Relaxed structures from a DFT study of RuO2 adsorbed on Ru(0001) precovered with 5.9 I per nm²

They can include metastable forms and reference structures, such as a clean host or a free molecule. Learned potentials proposed many of the starting structures, and made any amorphous part.

A slab (I6O2Ru65), relaxed in rev-vdW-DF2 with the first 32 atoms held:
73
Lattice="10.8425 0 0 -5.4212 9.3898 0 0 0 22.5" pbc="T T F"
Ru 0 1.565 6
Ru 2.711 1.565 6
Ru 5.421 1.565 6
Ru 8.132 1.565 6
Ru -1.355 3.912 6
Ru 1.355 3.912 6
Ru 4.066 3.912 6
Ru 6.777 3.912 6
Ru -2.711 6.26 6
Ru 0 6.26 6
Ru 2.711 6.26 6
Ru 5.421 6.26 6
Ru -4.066 8.607 6
Ru -1.355 8.607 6
Ru 1.355 8.607 6
Ru 4.066 8.607 6
Ru 1.355 0.783 8.138
Ru 4.066 0.783 8.138
Ru 6.777 0.783 8.138
Ru 9.487 0.783 8.138
Ru 0 3.13 8.138
Ru 2.711 3.13 8.138
Ru 5.421 3.13 8.138
Ru 8.132 3.13 8.138
Ru -1.355 5.477 8.138
Ru 1.355 5.477 8.138
Ru 4.066 5.477 8.138
Ru 6.777 5.477 8.138
Ru -2.711 7.825 8.138
Ru 0 7.825 8.138
Ru 2.711 7.825 8.138
Ru 5.421 7.825 8.138
Ru -4.055 8.615 10.246
Ru 0.002 1.561 10.281
Ru 2.702 1.557 10.263
Ru 5.427 1.56 10.266
Ru 8.13 1.557 10.27
Ru -1.356 3.905 10.264
Ru 1.354 3.909 10.266
Ru 4.076 3.924 10.265
Ru 6.763 3.938 10.274
Ru -2.72 6.242 10.285
Ru 0.014 6.254 10.261
Ru 2.719 6.266 10.272
Ru 5.434 6.263 10.282
Ru -1.349 8.605 10.26
Ru 1.37 8.607 10.266
Ru 4.061 8.609 10.265
Ru 1.35 0.734 12.342
Ru 4.061 0.788 12.303
Ru 6.749 0.78 12.332
Ru 9.469 0.797 12.329
Ru 2.701 3.117 12.298
Ru 5.419 3.095 12.326
Ru 8.126 3.134 12.296
Ru 1.372 5.448 12.324
Ru -1.331 5.477 12.307
Ru -2.674 7.827 12.322
Ru 0.011 7.807 12.297
Ru 5.44 7.897 12.31
Ru 0.006 3.131 12.357
Ru 4.031 5.413 12.398
Ru 2.714 7.826 12.373
Ru 6.824 5.465 12.47
O 4.254 5.021 14.27
O 6.861 5.678 14.371
Ru 5.221 6.631 14.427
I 5.266 1.521 14.595
I 8.995 2.243 14.643
I 1.545 3.914 14.589
I -1.153 6.935 14.57
I -4.321 9.115 14.897
I 2.823 7.801 15.099

A slab (I6O2Ru65), relaxed in rev-vdW-DF2 with the first 32 atoms held:
73
Lattice="10.8425 0 0 -5.4212 9.3898 0 0 0 22.5" pbc="T T F"
Ru 0 1.565 6
Ru 2.711 1.565 6
Ru 5.421 1.565 6
Ru 8.132 1.565 6
Ru -1.355 3.912 6
Ru 1.355 3.912 6
Ru 4.066 3.912 6
Ru 6.777 3.912 6
Ru -2.711 6.26 6
Ru 0 6.26 6
Ru 2.711 6.26 6
Ru 5.421 6.26 6
Ru -4.066 8.607 6
Ru -1.355 8.607 6
Ru 1.355 8.607 6
Ru 4.066 8.607 6
Ru 1.355 0.783 8.138
Ru 4.066 0.783 8.138
Ru 6.777 0.783 8.138
Ru 9.487 0.783 8.138
Ru 0 3.13 8.138
Ru 2.711 3.13 8.138
Ru 5.421 3.13 8.138
Ru 8.132 3.13 8.138
Ru -1.355 5.477 8.138
Ru 1.355 5.477 8.138
Ru 4.066 5.477 8.138
Ru 6.777 5.477 8.138
Ru -2.711 7.825 8.138
Ru 0 7.825 8.138
Ru 2.711 7.825 8.138
Ru 5.421 7.825 8.138
Ru 8.129 1.537 10.235
Ru -0.008 1.57 10.266
Ru 2.715 1.572 10.265
Ru 5.427 1.575 10.281
Ru -1.353 3.922 10.271
Ru 1.363 3.915 10.267
Ru 4.088 3.907 10.281
Ru 6.782 3.908 10.278
Ru -2.698 6.24 10.296
Ru -0.012 6.252 10.268
Ru 2.722 6.271 10.273
Ru 5.44 6.251 10.257
Ru -4.059 8.612 10.255
Ru -1.352 8.601 10.269
Ru 1.356 8.604 10.26
Ru 4.066 8.616 10.273
Ru 1.351 0.783 12.301
Ru 4.043 0.794 12.314
Ru 6.777 0.766 12.324
Ru 9.472 0.826 12.333
Ru 0.048 3.132 12.334
Ru 2.715 3.149 12.317
Ru 8.124 3.075 12.312
Ru 1.367 5.475 12.306
Ru 4.095 5.494 12.311
Ru 0.005 7.82 12.306
Ru 5.418 7.838 12.293
Ru -2.704 7.857 12.32
Ru 5.412 3.128 12.398
Ru 6.76 5.548 12.42
Ru 2.716 7.843 12.358
Ru -1.301 5.485 12.451
O 6.936 5.923 14.298
Ru 7.906 4.309 14.444
O -1.313 5.284 14.355
I 2.557 0.05 14.583
I 1.594 4.073 14.597
I 4.237 7.05 14.574
I 0.86 8.746 14.647
I 9.303 1.882 14.87
I 5.523 3.138 15.127

A slab (I6O2Ru65), relaxed in rev-vdW-DF2 with the first 32 atoms held:
73
Lattice="10.8425 0 0 -5.4212 9.3898 0 0 0 22.5" pbc="T T F"
Ru 0 1.565 6
Ru 2.711 1.565 6
Ru 5.421 1.565 6
Ru 8.132 1.565 6
Ru -1.355 3.912 6
Ru 1.355 3.912 6
Ru 4.066 3.912 6
Ru 6.777 3.912 6
Ru -2.711 6.26 6
Ru 0 6.26 6
Ru 2.711 6.26 6
Ru 5.421 6.26 6
Ru -4.066 8.607 6
Ru -1.355 8.607 6
Ru 1.355 8.607 6
Ru 4.066 8.607 6
Ru 1.355 0.783 8.138
Ru 4.066 0.783 8.138
Ru 6.777 0.783 8.138
Ru 9.487 0.783 8.138
Ru 0 3.13 8.138
Ru 2.711 3.13 8.138
Ru 5.421 3.13 8.138
Ru 8.132 3.13 8.138
Ru -1.355 5.477 8.138
Ru 1.355 5.477 8.138
Ru 4.066 5.477 8.138
Ru 6.777 5.477 8.138
Ru -2.711 7.825 8.138
Ru 0 7.825 8.138
Ru 2.711 7.825 8.138
Ru 5.421 7.825 8.138
Ru -1.348 3.918 10.246
Ru -2.717 6.259 10.249
Ru 0.002 1.558 10.27
Ru 2.72 1.555 10.278
Ru 5.417 1.559 10.276
Ru 8.144 1.556 10.279
Ru 1.359 3.923 10.291
Ru 4.078 3.905 10.264
Ru 6.782 3.909 10.27
Ru 0.005 6.249 10.278
Ru 2.712 6.246 10.255
Ru 5.434 6.26 10.264
Ru -4.069 8.618 10.259
Ru -1.338 8.612 10.273
Ru 1.346 8.593 10.272
Ru 4.062 8.609 10.263
Ru 1.345 0.793 12.322
Ru 6.776 0.753 12.319
Ru -0.015 3.134 12.328
Ru 2.743 3.133 12.319
Ru 5.452 3.131 12.332
Ru 8.141 3.142 12.315
Ru -1.4 5.442 12.321
Ru 4.069 5.48 12.292
Ru -2.727 7.84 12.297
Ru 2.711 7.816 12.306
Ru 5.425 7.826 12.306
Ru 4.067 0.787 12.37
Ru 9.498 0.768 12.373
Ru 1.388 5.442 12.443
Ru 6.797 5.472 12.355
Ru -0.013 7.829 12.373
Ru -0.304 5.843 14.42
O -0.131 7.637 14.364
I 0.265 1.782 14.607
I 6.891 3.492 14.644
I 2.965 4.765 14.607
I -4.107 7.314 14.598
I 2.519 9.121 14.606
I 3.982 0.934 15.018
O -0.584 4.71 15.656

A slab (I6O2Ru65), relaxed in rev-vdW-DF2 with the first 32 atoms held:
73
Lattice="10.8425 0 0 -5.4212 9.3898 0 0 0 22.5" pbc="T T F"
Ru 0 1.565 6
Ru 2.711 1.565 6
Ru 5.421 1.565 6
Ru 8.132 1.565 6
Ru -1.355 3.912 6
Ru 1.355 3.912 6
Ru 4.066 3.912 6
Ru 6.777 3.912 6
Ru -2.711 6.26 6
Ru 0 6.26 6
Ru 2.711 6.26 6
Ru 5.421 6.26 6
Ru -4.066 8.607 6
Ru -1.355 8.607 6
Ru 1.355 8.607 6
Ru 4.066 8.607 6
Ru 1.355 0.783 8.138
Ru 4.066 0.783 8.138
Ru 6.777 0.783 8.138
Ru 9.487 0.783 8.138
Ru 0 3.13 8.138
Ru 2.711 3.13 8.138
Ru 5.421 3.13 8.138
Ru 8.132 3.13 8.138
Ru -1.355 5.477 8.138
Ru 1.355 5.477 8.138
Ru 4.066 5.477 8.138
Ru 6.777 5.477 8.138
Ru -2.711 7.825 8.138
Ru 0 7.825 8.138
Ru 2.711 7.825 8.138
Ru 5.421 7.825 8.138
Ru 4.062 8.615 10.248
Ru 0.004 1.562 10.281
Ru 2.72 1.558 10.268
Ru 5.425 1.561 10.266
Ru 8.148 1.557 10.264
Ru -1.345 3.907 10.264
Ru 1.36 3.904 10.268
Ru 4.086 3.94 10.272
Ru 6.771 3.924 10.264
Ru 2.728 6.241 10.281
Ru -2.711 6.269 10.272
Ru -0.004 6.255 10.261
Ru 5.42 6.263 10.281
Ru -4.054 8.608 10.265
Ru -1.362 8.606 10.267
Ru 1.356 8.606 10.26
Ru 9.495 0.733 12.346
Ru 1.378 0.797 12.324
Ru 4.096 0.781 12.331
Ru 6.785 0.789 12.306
Ru 2.72 3.133 12.295
Ru 5.425 3.097 12.324
Ru 8.141 3.12 12.295
Ru -1.371 5.45 12.321
Ru 1.337 5.475 12.308
Ru -0.008 7.807 12.298
Ru 2.679 7.825 12.318
Ru 5.406 7.9 12.311
Ru -0.004 3.13 12.367
Ru 6.811 5.413 12.395
Ru -2.706 7.827 12.376
Ru 4.02 5.464 12.47
O 6.583 5.029 14.27
O 3.974 5.685 14.368
Ru 5.613 6.637 14.426
I 5.57 1.516 14.595
I 1.83 2.246 14.634
I -1.55 3.922 14.587
I 1.146 6.931 14.572
I 4.303 9.119 14.905
I -2.831 7.808 15.1

A slab (I6O2Ru65), relaxed in rev-vdW-DF2 with the first 32 atoms held:
73
Lattice="10.8425 0 0 -5.4212 9.3898 0 0 0 22.5" pbc="T T F"
Ru 0 1.565 6
Ru 2.711 1.565 6
Ru 5.421 1.565 6
Ru 8.132 1.565 6
Ru -1.355 3.912 6
Ru 1.355 3.912 6
Ru 4.066 3.912 6
Ru 6.777 3.912 6
Ru -2.711 6.26 6
Ru 0 6.26 6
Ru 2.711 6.26 6
Ru 5.421 6.26 6
Ru -4.066 8.607 6
Ru -1.355 8.607 6
Ru 1.355 8.607 6
Ru 4.066 8.607 6
Ru 1.355 0.783 8.138
Ru 4.066 0.783 8.138
Ru 6.777 0.783 8.138
Ru 9.487 0.783 8.138
Ru 0 3.13 8.138
Ru 2.711 3.13 8.138
Ru 5.421 3.13 8.138
Ru 8.132 3.13 8.138
Ru -1.355 5.477 8.138
Ru 1.355 5.477 8.138
Ru 4.066 5.477 8.138
Ru 6.777 5.477 8.138
Ru -2.711 7.825 8.138
Ru 0 7.825 8.138
Ru 2.711 7.825 8.138
Ru 5.421 7.825 8.138
Ru 1.347 8.611 10.247
Ru 4.079 8.604 10.229
Ru 0.002 1.559 10.264
Ru 2.709 1.555 10.266
Ru 5.421 1.564 10.28
Ru 8.124 1.564 10.255
Ru -1.344 3.92 10.268
Ru 1.354 3.914 10.263
Ru 4.071 3.915 10.293
Ru 6.767 3.909 10.278
Ru -2.703 6.249 10.281
Ru 2.725 6.249 10.257
Ru -0.008 6.254 10.264
Ru 5.401 6.255 10.319
Ru -4.07 8.593 10.282
Ru -1.356 8.604 10.255
Ru 6.786 0.742 12.334
Ru 1.32 0.785 12.338
Ru 4.035 0.781 12.323
Ru 9.485 0.797 12.274
Ru 0.002 3.107 12.333
Ru 2.696 3.085 12.315
Ru 8.132 3.134 12.3
Ru -1.319 5.477 12.344
Ru 1.329 5.482 12.324
Ru 6.799 5.468 12.349
Ru -2.709 7.822 12.308
Ru 0.008 7.84 12.316
Ru 2.717 7.868 12.291
Ru 5.451 3.125 12.357
Ru 5.4 7.811 12.433
Ru 4.073 5.393 12.5
O 3.777 7.982 13.966
O 3.927 5.302 14.418
Ru 2.524 6.558 14.412
I -0.208 1.348 14.615
I -3.86 7.151 14.616
I 3.449 2.03 14.687
I 7.034 3.283 14.712
I 0.135 5.09 14.791
I 0.754 8.754 14.79
